Relaxed crystal structures

CuTe (Pmmn), relaxed in optB86b-vdW:
{"group": "Pmmn", "origin": 1, "cell": {"a": 3.213, "b": 3.994, "c": 7.037}, "sites": [["Cu", "2b", 0, 0.5, 0.4606], ["Te", "2a", 0, 0, 0.2232]]}

IrTe (R-3m), relaxed in r2SCAN+D4:
{"group": "R-3m", "cell": {"a": 3.976, "c": 19.643}, "sites": [["Ir", "6c", 0, 0, 0.1393], ["Te", "6c", 0, 0, 0.4028]]}

RhTe (R-3m), relaxed in r2SCAN+D4:
{"group": "R-3m", "cell": {"a": 3.943, "c": 19.457}, "sites": [["Rh", "6c", 0, 0, 0.1365], ["Te", "6c", 0, 0, 0.4044]]}

SbTe (R-3m), relaxed in r2SCAN+D4:
{"group": "R-3m", "cell": {"a": 4.375, "c": 22.103}, "sites": [["Sb", "6c", 0, 0, 0.1282], ["Te", "6c", 0, 0, 0.3789]]}

TiTe (P4/nmm), relaxed in r2SCAN+D4:
{"group": "P4/nmm", "origin": 2, "cell": {"a": 3.573, "c": 7.167}, "sites": [["Ti", "2c", 0.25, 0.25, 0.8882], ["Te", "2c", 0.25, 0.25, 0.2835]]}

TaTe (P4/nmm), relaxed in r2SCAN+D4:
{"group": "P4/nmm", "origin": 2, "cell": {"a": 3.501, "c": 7.863}, "sites": [["Ta", "2c", 0.25, 0.25, 0.9087], ["Te", "2c", 0.25, 0.25, 0.2887]]}

SbTe (R-3m), relaxed in r2SCAN+D4:
{"group": "R-3m", "cell": {"a": 4.439, "c": 89.265}, "sites": [["Sb", "6c", 0, 0, 0.3415], ["Sb", "6c", 0, 0, 0.7188], ["Sb", "6c", 0, 0, 0.0933], ["Sb", "6c", 0, 0, 0.4679], ["Te", "6c", 0, 0, 0.0342], ["Te", "6c", 0, 0, 0.407], ["Te", "6c", 0, 0, 0.7796], ["Te", "6c", 0, 0, 0.1524]]}

AgTe (P-3m1), relaxed in r2SCAN+rVV10:
{"group": "P-3m1", "cell": {"a": 4.194, "c": 7.183}, "sites": [["Ag", "2d", "1/3", "2/3", 0.8935], ["Te", "2d", "1/3", "2/3", 0.2938]]}

CuTe (P4/nmm), relaxed in r2SCAN+D4:
{"group": "P4/nmm", "origin": 1, "cell": {"a": 3.818, "c": 6.247}, "sites": [["Cu", "2a", 0, 0, 0], ["Te", "2c", 0, 0.5, 0.2785]]}
